Relaxed surfaces of MgSiN2 (Pna21)

Miller indices refer to the conventional cell with roughly a = 5.3 Å, b = 6.5 Å, c = 5.0 Å. A slab's termination, or an adsorbate's site, needn't be the most stable one. Unless it was free, the lattice is the bulk crystal's, which may come from another functional.

A (100) slab (8 Mg, 16 N and 8 Si atoms), relaxed in r2SCAN:
32
Lattice="4.9804 0 0 0 6.4481 0 0 0 23.376" pbc="T T F"
N 4.561 2.258 7.198
Mg 2.551 2.386 7.242
N 4.264 5.818 7.576
Si 2.646 5.688 7.779
N 1.76 0.629 7.993
Si 0.001 0.89 8.057
Mg 4.965 3.972 8.097
N 2.071 4.187 8.305
N 4.604 0.988 9.825
Mg 2.488 0.843 9.998
Si 2.552 4.002 10.036
N 4.27 3.824 10.122
Si 0.045 2.401 10.748
N 1.775 2.613 10.667
Mg 4.972 5.646 10.764
N 2.098 5.443 10.919
N 4.588 2.219 12.456
Mg 2.482 2.422 12.612
Si 2.535 5.625 12.628
N 4.265 5.837 12.709
N 1.78 0.6 13.254
Si 0.062 0.777 13.34
Mg 4.978 4.067 13.378
N 2.114 4.212 13.551
N 4.561 0.963 15.071
Mg 2.475 0.748 15.279
Si 2.491 4.114 15.319
N 4.25 3.853 15.383
Si 0.156 2.464 15.597
N 1.774 2.594 15.8
Mg 0.061 5.61 16.134
N 2.071 5.482 16.177

A (120) slab (16 Mg, 32 N and 16 Si atoms), relaxed in r2SCAN:
64
Lattice="4.9804 0 0 0 12.3518 0 0 0 24.0067" pbc="T T F"
N 1.786 10.522 7.151
N 2.041 1.563 7.355
Mg 0.05 1.308 7.482
Mg 0.065 4.379 7.507
N 1.777 7.248 7.537
N 2.066 4.425 7.713
Si 0.287 10.503 7.72
Si 0.182 7.451 7.781
N 4.554 8.981 8.135
Mg 2.481 12.135 8.129
N 4.253 6.135 8.23
Mg 2.525 9.011 8.203
Si 2.493 2.846 8.336
Si 2.502 5.917 8.358
N 4.529 11.857 8.429
N 4.255 2.879 8.597
N 1.765 2.717 9.954
Si 0.051 2.689 10.145
N 2.106 6.061 10.083
Mg 4.972 5.788 10.242
N 1.759 11.762 10.193
Si 0.039 11.98 10.152
Mg 0.003 8.961 10.277
N 2.104 8.944 10.374
N 4.563 1.15 10.856
N 4.255 10.691 11.014
Mg 2.457 1.146 11.06
Mg 2.474 4.227 11.06
Si 2.542 7.411 11.102
Si 2.522 10.505 11.091
N 4.56 4.023 11.214
N 4.273 7.381 11.349
N 1.783 7.225 12.658
N 2.07 10.583 12.793
Mg 4.948 1.107 12.947
Si 0.032 4.101 12.916
Si 0.052 7.194 12.905
Mg 4.964 10.378 12.947
N 1.764 3.914 12.992
N 2.073 1.103 13.151
N 4.594 5.661 13.632
Mg 2.494 5.644 13.73
N 4.249 2.843 13.814
Mg 2.482 8.817 13.764
Si 2.529 2.625 13.855
N 4.596 8.545 13.924
Si 2.541 11.916 13.862
N 4.255 11.888 14.053
N 1.764 11.726 15.41
N 2.039 2.748 15.577
Si 0.012 8.688 15.649
Si 0.003 11.759 15.67
Mg 0.035 5.595 15.804
N 1.763 8.47 15.776
Mg 4.971 2.47 15.877
N 2.063 5.624 15.872
Si 2.672 7.155 16.225
Si 2.777 4.102 16.287
N 4.556 10.18 16.294
Mg 2.54 0.946 16.524
N 4.268 7.357 16.469
Mg 2.555 10.226 16.5
N 4.531 0.69 16.652
N 4.277 4.083 16.855

A (100) slab (12 Mg, 24 N and 12 Si atoms), relaxed in r2SCAN with the first 22 atoms held:
48
Lattice="4.9804 0 0 0 6.4481 0 0 0 28.6435" pbc="T T F"
Si 0.055 2.415 10.74
Mg 4.975 5.656 10.817
N 2.101 5.444 10.948
N 4.591 2.22 12.428
Mg 2.485 2.432 12.559
Si 2.545 5.639 12.636
N 4.273 5.834 12.751
N 1.783 0.614 13.259
Si 0.055 0.809 13.373
Mg 4.975 4.016 13.451
N 2.101 4.228 13.582
N 4.591 1.004 15.061
Mg 2.485 0.792 15.193
Si 2.545 4.033 15.27
N 4.273 3.838 15.385
N 1.783 2.61 15.893
Si 0.055 2.415 16.007
Mg 4.975 5.656 16.085
N 2.101 5.444 16.216
N 4.591 2.22 17.695
Mg 2.485 2.432 17.826
Si 2.545 5.639 17.904
N 4.575 2.277 7.207
Mg 2.564 2.404 7.247
N 4.278 5.834 7.555
Si 2.661 5.707 7.765
N 1.773 0.645 7.988
Si 0.013 0.901 8.056
Mg 4.979 3.995 8.099
N 2.084 4.212 8.305
N 4.617 0.989 9.824
Mg 2.496 0.842 9.992
Si 2.564 4.019 10.031
N 4.281 3.843 10.118
N 1.785 2.623 10.644
N 4.275 5.847 17.999
N 1.791 0.619 18.526
Si 0.074 0.795 18.613
Mg 0.006 4.066 18.652
N 2.126 4.213 18.82
N 4.574 0.988 20.338
Mg 2.489 0.771 20.544
Si 2.504 4.125 20.588
N 4.264 3.869 20.655
Si 0.171 2.483 20.878
N 1.788 2.61 21.088
N 2.084 5.501 21.437
Mg 0.074 5.628 21.396
